Relaxed crystal structures

NaCr2F6 (P21), relaxed in r2SCAN+U:
{"group": "P2_1", "cell": {"a": 5.46, "b": 5.607, "c": 7.572, "beta": 90.11}, "sites": [["Na", "2a", 0.7424, 0.06, 0.0002], ["Cr", "2a", 0.7514, 0.5114, 0.7356], ["Cr", "2a", 0.2497, 0.01, 0.7522], ["F", "2a", 0.4447, 0.2891, 0.8103], ["F", "2a", 0.0691, 0.7202, 0.7262], ["F", "2a", 0.9571, 0.1933, 0.727], ["F", "2a", 0.5316, 0.8119, 0.81], ["F", "2a", 0.8356, 0.4869, -0.0055], ["F", "2a", 0.6632, 0.531, 0.4892]]}

KCr3F9 (C2/c), relaxed in r2SCAN+U:
{"group": "C2/c", "cell": {"a": 7.105, "b": 12.981, "c": 7.351, "beta": 90.1}, "sites": [["K", "4e", 0, 0.4816, 0.25], ["Cr", "4a", 0, 0, 0], ["Cr", "4c", 0.25, 0.25, 0], ["Cr", "4d", 0.25, 0.25, 0.5], ["F", "4e", 0, 0.956, 0.25], ["F", "8f", 0.0087, 0.306, 0.9467], ["F", "8f", 0.1311, 0.1236, 0.0711], ["F", "8f", 0.2186, 0.2965, 0.2441], ["F", "8f", 0.2358, 0.0629, 0.4677]]}

Rb4NaCr3F12 (I41md), relaxed in r2SCAN+U:
{"group": "I4_1md", "cell": {"a": 8.552, "c": 16.443}, "sites": [["Rb", "16c", 0.2447, 0.2588, 0.118], ["Cr", "4a", 0, 0, -0.0034], ["Cr", "4a", 0, 0, 0.2446], ["Cr", "4a", 0, 0, 0.4894], ["Na", "4a", 0, 0, 0.7419], ["F", "4a", 0, 0, 0.1209], ["F", "4a", 0, 0, 0.3695], ["F", "4a", 0, 0, 0.6052], ["F", "4a", 0, 0, 0.8765], ["F", "8b", 0, 0.2321, 0.996], ["F", "8b", 0, 0.2276, 0.2464], ["F", "8b", 0, 0.2264, 0.4895], ["F", "8b", 0, 0.275, 0.7383]]}

Rb4YCr2F12 (I41md), relaxed in r2SCAN+U:
{"group": "I4_1md", "cell": {"a": 8.591, "c": 17.213}, "sites": [["Rb", "16c", 0.2619, 0.2852, 0.12], ["Y", "4a", 0, 0, 0.0089], ["Cr", "4a", 0, 0, 0.2518], ["Cr", "4a", 0, 0, 0.4832], ["F", "4a", 0, 0, 0.1372], ["F", "4a", 0, 0, 0.367], ["F", "4a", 0, 0, 0.5927], ["F", "4a", 0, 0, 0.8875], ["F", "8b", 0, 0.2445, 1.0078], ["F", "8b", 0, 0.2372, 0.2558], ["F", "8b", 0, 0.2268, 0.4847], ["F", "8b", 0, 0.2806, 0.7322]]}

CrF4 (I41md), relaxed in r2SCAN+U:
{"group": "I4_1md", "cell": {"a": 6.329, "c": 5.967}, "sites": [["Cr", "4a", 0, 0, 0], ["F", "8b", 0, 0.1975, 0.2465], ["F", "8b", 0, 0.2071, 0.8167]]}

Rb2CaCrF6 (I41md), relaxed in r2SCAN+U:
{"group": "I4_1md", "cell": {"a": 8.639, "c": 17.627}, "sites": [["Rb", "16c", 0.2455, 0.2369, 0.119], ["Cr", "4a", 0, 0, -0.0091], ["Cr", "4a", 0, 0, 0.2433], ["Ca", "4a", 0, 0, 0.4976], ["Ca", "4a", 0, 0, 0.7475], ["F", "4a", 0, 0, 0.1028], ["F", "4a", 0, 0, 0.3733], ["F", "4a", 0, 0, 0.623], ["F", "4a", 0, 0, 0.8767], ["F", "8b", 0, 0.235, -0.0071], ["F", "8b", 0, 0.2284, 0.2406], ["F", "8b", 0, 0.2646, 0.4932], ["F", "8b", 0, 0.2494, 0.7511]]}

Rb4ScCr2F12 (I41md), relaxed in r2SCAN+U:
{"group": "I4_1md", "cell": {"a": 8.458, "c": 16.911}, "sites": [["Rb", "16c", 0.2563, 0.2817, 0.124], ["Sc", "4a", 0, 0, 0.0108], ["Cr", "4a", 0, 0, 0.2516], ["Cr", "4a", 0, 0, 0.4872], ["F", "4a", 0, 0, 0.1345], ["F", "4a", 0, 0, 0.3686], ["F", "4a", 0, 0, 0.5981], ["F", "4a", 0, 0, 0.896], ["F", "8b", 0, 0.2306, 0.0136], ["F", "8b", 0, 0.2487, 0.2578], ["F", "8b", 0, 0.2307, 0.4882], ["F", "8b", 0, 0.2774, 0.7366]]}

Rb4ScCr2F12 (I41md), relaxed in HSE06:
{"group": "I4_1md", "cell": {"a": 8.547, "c": 17.094}, "sites": [["Rb", "16c", 0.2567, 0.2844, 0.124], ["Sc", "4a", 0, 0, 0.0132], ["Cr", "4a", 0, 0, 0.2521], ["Cr", "4a", 0, 0, 0.4849], ["F", "4a", 0, 0, 0.1358], ["F", "4a", 0, 0, 0.3677], ["F", "4a", 0, 0, 0.5944], ["F", "4a", 0, 0, 0.8998], ["F", "8b", 0, 0.2276, 0.0161], ["F", "8b", 0, 0.2484, 0.259], ["F", "8b", 0, 0.2268, 0.486], ["F", "8b", 0, 0.2804, 0.7341]]}

Rb4ScCr2F12 (Cm), relaxed in r2SCAN+U:
{"group": "Cm", "cell": {"a": 10.52, "b": 5.804, "c": 10.165, "beta": 107.97}, "sites": [["Rb", "2a", 0.7163, 0, 0.1376], ["Rb", "2a", 0.2842, 0, 0.8655], ["Rb", "2a", 0.1393, 0, 0.4073], ["Rb", "2a", 0.8562, 0, 0.5763], ["Cr", "2a", -0.0011, 0, 0.0019], ["Cr", "2a", 0.4211, 0, 0.2454], ["Sc", "2a", 0.5767, 0, 0.7442], ["F", "2a", 0.2351, 0, 0.1283], ["F", "2a", 0.7698, 0, 0.8774], ["F", "4b", 0.9608, 0.2538, 0.1215], ["F", "4b", 0.0377, 0.2472, 0.8822], ["F", "2a", 0.6041, 0, 0.3479], ["F", "4b", 0.3807, 0.2339, 0.3515], ["F", "2a", 0.3847, 0, 0.6459], ["F", "4b", 0.6227, 0.2486, 0.6406]]}

Rb4ScCr2F12 (Imma), relaxed in r2SCAN+U:
{"group": "Imma", "cell": {"a": 8.25, "b": 8.761, "c": 16.89}, "sites": [["Rb", "8f", 0.2729, 0, 0], ["Rb", "8g", 0.25, 0.5418, 0.25], ["Cr", "4e", 0, 0.25, 0.1254], ["Cr", "4e", 0, 0.25, 0.8884], ["Sc", "4e", 0, 0.25, 0.3656], ["F", "4e", 0, 0.25, 0.0075], ["F", "4e", 0, 0.25, 0.7771], ["F", "4e", 0, 0.25, 0.2422], ["F", "4e", 0, 0.25, 0.48], ["F", "8h", 0, 0.5266, 0.1129], ["F", "8h", 0, 0.4731, 0.3615], ["F", "8i", 0.2449, 0.25, 0.1312], ["F", "8i", 0.2279, 0.25, 0.8888]]}
